Relaxed structures: amorphous Mg57Al35Ta8 oxide

A learned potential made each cell by melting and quenching, and set its density. DFT then relaxed only the atoms.

A cell of the glass (Al13Mg20O47Ta3), relaxed in r2SCAN:
83
Lattice="9.8822 0 0 0 9.8822 0 0 0 9.8822" pbc="T T T"
O 2.036 3.692 0.098
O 2.038 6.769 0.115
O 7.905 6.803 0.144
O 9.535 1.799 0.264
O 7.504 0.115 0.395
O 4.288 2.217 0.548
O 2.559 0.333 0.643
Mg 5.73 9.269 0.689
O 0.037 8.815 0.798
Al 2.471 5.168 0.873
Mg 9.858 6.446 0.903
O 4.279 5.124 1.046
Al 9.027 0.389 1.23
O 5.597 7.396 1.184
O 6.799 3.016 1.285
Mg 0.432 3.396 1.307
Al 5.152 3.566 1.311
Mg 1.906 8.463 1.361
Al 7.198 6.977 1.988
O 4.677 0.052 2.186
O 1.226 5.224 2.164
Ta 3.383 1.534 2.341
O 1.566 1.964 2.575
O 8.905 6.7 2.654
O 4.324 3.16 2.83
Mg 4.632 6.377 2.836
O 9.069 0.713 2.945
Mg 7.605 2.391 2.979
O 6.438 5.679 3.037
O 9.297 3.518 3.103
O 6.921 8.558 3.164
O 1.523 8.12 3.266
Al 9.811 5.303 3.493
Mg 9.38 8.493 3.533
Ta 5.494 9.553 3.949
O 6.292 1.405 4.04
O 4.202 8.029 4.067
O 3.678 1.137 4.228
Ta 0.33 1.943 4.221
O 3.513 5.718 4.533
Al 2.432 7.219 4.491
Mg 4.948 2.798 4.672
Al 6.91 5.446 4.695
O 1.036 5.884 4.862
O 8.623 5.28 4.963
O 1.423 3.245 5.08
O 1.168 0.622 5.259
O 8.688 1.938 5.339
O 6.278 4.012 5.478
Al 2.476 4.632 5.533
O 8.963 8.566 5.466
O 6.449 6.78 5.746
O 5.336 9.518 5.964
Mg 2.664 1.762 6.054
Mg 4.592 7.564 6.122
O 3.763 3.483 6.164
O 2.479 7.784 6.245
Al 9.81 5.371 6.337
Mg 0.915 8.905 6.331
Al 7.849 7.585 6.419
Mg 7.672 3.113 6.493
Mg 8.565 0.405 6.614
Mg 5.177 4.702 7.047
O 1.612 5.114 7.135
O 9.08 4.057 7.394
O 8.906 6.567 7.446
Al 6.023 0.118 7.518
O 7.07 1.562 7.613
O 7.255 8.752 7.602
O 4.422 6.394 7.798
O 9.861 9.551 7.907
O 2.444 1.407 7.986
Mg 2.519 6.665 7.988
Mg 0.849 3.876 8.507
O 6.562 4.742 8.54
Al 8.23 5.334 8.746
O 4.906 0.036 8.846
Mg 8.546 8.525 9.107
Mg 0.996 0.681 9.159
Al 3.586 1.115 9.262
Mg 5.449 6.187 9.5
Mg 7.529 2.079 9.573
O 9.462 4.731 9.845

A cell of the glass (Al11Mg20O44Ta3), relaxed in r2SCAN:
78
Lattice="9.6843 0 0 0 9.6843 0 0 0 9.6843" pbc="T T T"
O 5.688 6.863 0.07
Mg 2.023 0.351 0.193
O 8.204 7.891 0.248
O 6.093 0.376 0.43
O 0.21 3.868 0.718
Mg 8.335 0.153 0.841
Ta 8.021 3.415 0.812
Al 7.258 6.569 0.95
O 1.229 8.232 0.866
O 2.717 2.591 0.993
O 2.628 5.669 0.97
Al 2.804 7.435 0.991
Mg 4.308 3.677 1.589
O 8.675 1.93 1.85
O 6.301 3.217 1.82
Mg 1.035 2.458 2.138
Mg 5.932 1.291 2.246
O 8.013 5.279 2.211
O 1.688 0.476 2.512
O 6.468 7.297 2.463
O 3.424 7.801 2.635
Al 0.729 8.561 2.759
O 8.656 9.113 2.815
O 4.489 5.259 2.894
O 0.773 6.684 2.887
Mg 2.373 5.447 2.965
Al 4.89 6.98 3.161
Mg 3.442 0.06 3.441
O 4.365 2.334 3.355
Mg 6.435 4.452 3.372
O 0.999 4.044 3.503
O 5.635 9.558 3.526
Al 7.211 8.425 3.672
Ta 9.199 5.527 3.772
O 8.177 3.989 4.491
O 8.102 6.862 4.528
O 0.873 8.635 4.626
Mg 9.173 0.317 4.771
O 5.224 7.181 4.908
Ta 4.258 2.585 5.207
O 5.475 4.218 5.162
O 7.452 9.251 5.298
O 3.655 0.715 5.374
Mg 0.492 3.37 5.464
O 0.845 5.812 5.594
Mg 5.598 0.036 5.693
O 2.737 3.491 5.708
Al 5.285 5.796 5.949
O 0.412 1.465 6.031
Al 0.718 7.563 6.024
Mg 7.23 3.681 6.189
O 5.757 2.018 6.446
Mg 7.286 7.702 6.498
Mg 2.055 0.496 6.601
Mg 2.297 5.128 6.823
O 6.756 5.705 6.934
O 1.999 8.236 7.022
O 8.985 3.723 7.079
O 4.061 5.918 7.189
O 9.056 7.677 7.218
O 5.593 8.706 7.545
Mg 3.738 7.838 7.59
Mg 8.681 5.525 7.829
Mg 9.334 1.904 7.856
O 2.88 1.259 8.243
O 2.045 4.042 8.367
Mg 5.822 1.766 8.537
Mg 5.571 5.261 8.64
O 0.571 6.259 8.821
O 0.1 0.25 9.002
O 7.673 2.33 8.997
Al 3.102 2.813 8.965
Al 0.04 8.013 8.977
O 4.78 3.424 9.086
Al 5.481 8.567 9.373
O 7.48 5.083 9.48
O 3.662 8.471 9.526
Al 1.342 4.978 9.66

A cell of the glass (Al13Mg20O47Ta3), relaxed in r2SCAN:
83
Lattice="9.8822 0 0 0 9.8822 0 0 0 9.8822" pbc="T T T"
O 8.302 0.296 0.1
Al 1.054 3.816 0.104
O 7.583 4.921 0.27
O 5.698 7.205 0.275
O 2.896 7.814 0.292
O 9.674 7.759 0.368
Mg 1.44 8.973 0.641
O 5.364 0.123 0.709
Mg 6.928 8.759 0.698
Mg 9.081 5.969 0.844
O 5.116 4.402 1.172
O 3.538 2.019 1.573
Al 8.86 0.613 1.747
Ta 3.322 3.906 1.806
Mg 4.139 7.379 1.816
O 1.255 3.694 1.852
Mg 6.751 3.091 1.972
Al 4.564 0.726 2.192
O 8.522 2.226 2.249
O 0.58 9.796 2.166
O 7.841 9.204 2.432
O 3.015 5.84 2.531
O 8.383 6.322 2.635
Mg 9.432 8.03 2.608
O 3.797 9.211 3.033
O 5.862 1.539 3.1
O 5.738 7.116 3.164
Mg 0.114 2.937 3.304
O 3.651 3.578 3.693
O 6.615 4.248 3.667
O 0.932 7.429 3.826
Mg 1.923 9.658 3.78
Ta 7.042 6.009 3.949
Mg 7.119 0.195 3.995
Al 2.141 6.165 4.041
O 1.433 1.767 4.192
Mg 5.329 2.835 4.527
Mg 4.818 8.092 4.595
O 1.438 4.687 4.833
O 9.04 2.88 5.124
O 8.626 9.508 5.237
Ta 2.564 2.931 5.316
O 3.255 6.966 5.272
O 3.856 1.602 5.401
O 8.487 6.175 5.37
O 6.079 9.317 5.489
Mg 9.79 7.887 5.557
Mg 0.225 1.018 5.703
O 5.893 6.337 5.692
O 1.482 9.242 5.73
Mg 9.662 4.635 5.865
O 6.234 2.424 6.237
O 3.876 4.165 6.334
Al 7.914 2.654 6.416
Mg 4.963 0.592 6.649
Al 4.435 5.812 6.598
Al 2.505 7.997 6.665
Al 7.477 9.4 6.717
O 1.524 2.312 6.825
Mg 7.341 6.089 7.062
O 8.554 1.168 7.236
O 8.286 4.154 7.362
O 1.01 7.268 7.434
O 3.56 9.228 7.374
O 8.29 7.977 7.544
Mg 5.114 3.353 7.707
Mg 2.52 0.922 7.809
O 3.542 6.744 7.757
O 5.721 5.231 8.098
O 6.277 9.718 8.065
O 4.319 1.701 8.334
Al 9.775 8.102 8.509
O 0.791 9.796 8.722
Al 9.309 1.056 8.816
Mg 4.396 8.202 8.884
Al 8.163 3.672 9.073
Mg 2.167 6.183 9.063
Al 5.764 1.116 9.182
O 6.758 2.586 9.266
O 9.677 2.678 9.385
O 0.334 5.25 9.378
O 2.743 4.287 9.754
Al 5.91 5.478 9.864

A cell of the glass (Al12Mg20O43Ta2), relaxed in r2SCAN:
77
Lattice="9.6079 0 0 0 9.6079 0 0 0 9.6079" pbc="T T T"
Mg 1.768 6.386 0.035
Al 4.379 4.715 0.121
Ta 7.827 6.494 0.149
O 7.448 1.229 0.265
O 9.521 7.111 0.426
O 6.738 8.166 0.363
Mg 1.507 3.468 0.59
Mg 5.025 1.819 0.802
Mg 7.79 3.141 0.948
O 2.972 2.19 1.158
O 2.957 7.826 1.461
Al 7.129 9.519 1.469
Mg 1.065 8.753 1.639
O 1.278 5.133 1.667
O 6.058 3.23 1.795
O 4.19 5.279 1.784
O 7.304 5.877 1.938
O 9.425 2.848 2.058
O 5.698 0.557 2.332
O 8.64 9.14 2.27
Al 5.691 5.459 2.716
Mg 2.571 6.3 2.656
Al 2.657 1.996 2.911
Mg 4.272 8.734 2.92
O 1.589 0.607 3.03
Al 0.54 4.163 2.979
Mg 9.253 1.203 3.179
Al 5.788 2.462 3.33
Mg 8.714 6.883 3.274
O 5.397 7.118 3.436
O 1.043 7.262 3.609
O 2.025 3.474 3.671
O 4.151 1.999 3.97
O 5.61 4.295 4.069
O 7.336 2.274 4.183
O 9.146 4.946 4.165
O 3.447 8.74 4.723
Mg 1.428 8.971 4.659
Mg 3.68 3.956 4.758
Al 6.179 7.735 4.897
O 9.219 0.454 5.038
O 7.804 7.112 5.001
Mg 7.463 4.201 5.105
O 6.35 9.479 5.096
Mg 0.8 6.054 5.371
Mg 4.167 0.726 5.718
O 2.775 5.589 5.66
Ta 7.651 1.156 5.784
Mg 3.445 7.357 6.15
O 5.353 7.276 6.401
O 0.889 7.901 6.404
O 8.289 2.864 6.598
Mg 8.564 7.979 6.579
O 3.561 3.319 6.65
O 6.18 4.513 6.714
O 5.783 1.594 6.826
O 2.697 0.414 7.057
O 0.687 4.864 7.076
Al 2.437 4.603 7.163
Al 5.206 3.176 7.306
O 8.05 0.08 7.431
Al 6.093 6.083 7.413
Al 1.761 8.709 7.725
Al 9.159 3.776 7.848
O 7.679 6.745 7.829
O 2.835 7.39 8.191
Mg 6.311 0.31 8.391
O 0.508 2.618 8.764
Mg 9.173 0.918 8.88
Mg 2.804 1.131 8.932
O 4.995 3.235 9.019
O 2.728 4.74 8.951
O 5.353 6.051 9.028
O 8.205 4.564 9.2
O 1.16 9.455 9.235
O 4.575 0.246 9.254
Mg 4.309 7.904 9.511

A cell of the glass (Al13Mg20O47Ta3), relaxed in r2SCAN:
83
Lattice="9.8822 0 0 0 9.8822 0 0 0 9.8822" pbc="T T T"
O 1.589 1.174 0.274
Al 3.083 0.367 0.408
Mg 3.601 4.932 0.354
Mg 7.165 8.061 0.736
O 0.875 8.511 0.654
O 4.425 1.578 0.821
Ta 9.791 0.221 1.04
O 7.53 4.705 1.027
O 9.492 2.197 1.151
Mg 7.657 2.808 1.339
O 5.559 6.985 1.327
O 3.467 8.867 1.386
Mg 9.311 5.467 1.614
O 8.051 9.556 1.624
O 1.569 6.305 1.86
O 3.029 3.972 1.952
Al 4.184 2.698 2.266
Mg 6.455 5.632 2.47
Mg 1.888 8.255 2.47
O 8.208 6.749 2.692
Mg 4.847 8.239 2.665
O 5.589 3.697 2.762
Al 1.845 4.893 2.849
O 0.626 0.18 2.933
O 0.205 4.245 2.998
Mg 0.074 2.228 3.136
O 5.521 0.134 3.176
Mg 7.366 0.389 3.278
O 7.842 2.267 3.291
O 3.486 1.984 3.738
O 3.294 8.679 3.995
Al 4.109 0.394 4.131
Al 6.663 3.27 4.103
O 6.068 7.277 4.299
O 2.356 5.082 4.507
Ta 8.024 7.361 4.501
O 8.257 9.181 4.599
O 7.418 4.779 4.673
O 0.331 7.377 4.652
Mg 9.343 4.168 4.886
Mg 0.409 9.437 4.861
O 0.211 2.388 5.062
Mg 3.484 3.517 5.202
O 5.749 2.627 5.415
Al 1.473 6.296 5.496
Mg 4.41 7.939 5.523
O 4.628 0.116 5.856
O 0.275 5.228 6.37
Mg 6.377 5.423 6.383
O 2.787 7.039 6.35
O 7.965 6.954 6.416
Al 5.815 1.301 6.506
O 1.252 0.236 6.552
Al 0.95 2.021 6.564
O 2.685 2.499 6.698
O 4.332 4.659 6.734
Mg 3.198 0.614 7.125
O 7.258 0.574 7.13
O 5.328 7.139 7.172
Al 3.832 6.227 7.493
O 7.58 4.666 7.806
Mg 6.901 8.306 7.759
O 9.739 2.387 7.91
Ta 9.166 5.904 7.914
O 4.876 1.796 7.976
Al 3.967 3.414 8.029
O 0.398 7.388 8.084
Al 8.338 1.373 8.32
Mg 1.039 9.207 8.341
O 3.127 9.441 8.712
O 9.153 0 9.039
O 2.623 3.743 9.057
O 3.251 6.517 9.128
O 7.605 6.818 9.11
O 5.186 4.433 9.218
Al 6.794 5.108 9.358
O 5.959 9.222 9.378
Al 5.674 1.093 9.463
O 7.167 1.971 9.534
O 0.077 5.16 9.51
Mg 0.909 3.001 9.561
Mg 4.381 8.01 9.708
Mg 1.408 6.76 9.787

A cell of the glass (Al11Mg20O44Ta3), relaxed in r2SCAN:
78
Lattice="9.6843 0 0 0 9.6843 0 0 0 9.6843" pbc="T T T"
O 3.48 0.03 0.102
O 4.066 6.381 0.062
O 1.246 7.926 0.138
O 0.617 1.191 0.187
O 2.073 4.801 0.189
O 6.057 0.325 0.331
Al 7.378 8.813 0.281
Mg 0.395 3.416 0.5
O 9.192 5.598 0.45
O 6.763 7.158 0.453
O 4.679 2.803 0.767
Al 1.104 6.25 0.755
Al 0.605 9.313 1.119
O 7.532 3.373 1.383
Mg 3.864 4.588 1.371
Ta 7.375 5.294 1.418
Ta 4.391 1.069 1.452
Mg 5.132 7.317 1.609
O 8.604 8.952 1.572
O 5.56 5.426 2.222
O 2.823 1.623 2.277
O 0.592 3.353 2.546
O 1.536 6.32 2.482
O 3.895 8.338 2.754
O 1.142 9.124 2.831
O 6.477 8.374 2.858
O 8.242 5.341 3.041
O 5.167 1.052 3.232
Mg 8.369 3.121 3.213
O 3.219 4.345 3.257
Al 2.275 7.806 3.305
Mg 1.157 1.468 3.37
Al 1.467 4.682 3.367
Ta 8.138 8.944 3.575
O 8.775 1.094 3.724
Mg 3.806 2.502 3.949
Al 5.187 9.048 4.013
Mg 4.77 5.294 4.14
O 8.634 7.578 4.733
O 2.491 7.196 4.937
O 2.242 1.864 5.032
O 0.728 4.761 4.97
Mg 8.529 5.454 5.009
O 5.249 7.022 4.986
O 7.87 3.423 5.111
O 6.835 9.483 5.069
O 4.804 3.623 5.386
O 4.007 9.332 5.395
Mg 7.955 1.486 5.615
Al 3.943 7.622 6.064
Mg 6.841 7.627 6.084
Al 2.748 0.611 6.151
Mg 1.583 5.982 6.24
Mg 0.655 3.178 6.385
Mg 6.553 3.841 6.507
O 9.639 1.354 6.607
Al 3.841 3.319 6.836
O 7.364 5.73 6.761
O 2.317 4.139 7.151
O 3.672 1.63 7.379
O 3.102 6.642 7.361
O 2.043 9.232 7.401
O 0.152 6.399 7.536
O 5.282 8.108 7.48
O 6.756 2.043 7.642
Mg 0.275 8.329 7.849
Mg 5.531 0.424 7.957
O 4.715 4.333 8.029
Al 8.64 5.259 8.24
Mg 8.734 1.499 8.286
O 9.314 3.574 8.271
Al 3.167 5.222 8.452
Mg 5.774 6.299 8.49
O 8.284 9.153 8.5
Mg 2.222 1.052 8.724
Mg 3.176 8.033 8.82
O 7.034 4.868 9.108
Mg 6.297 3.061 9.343
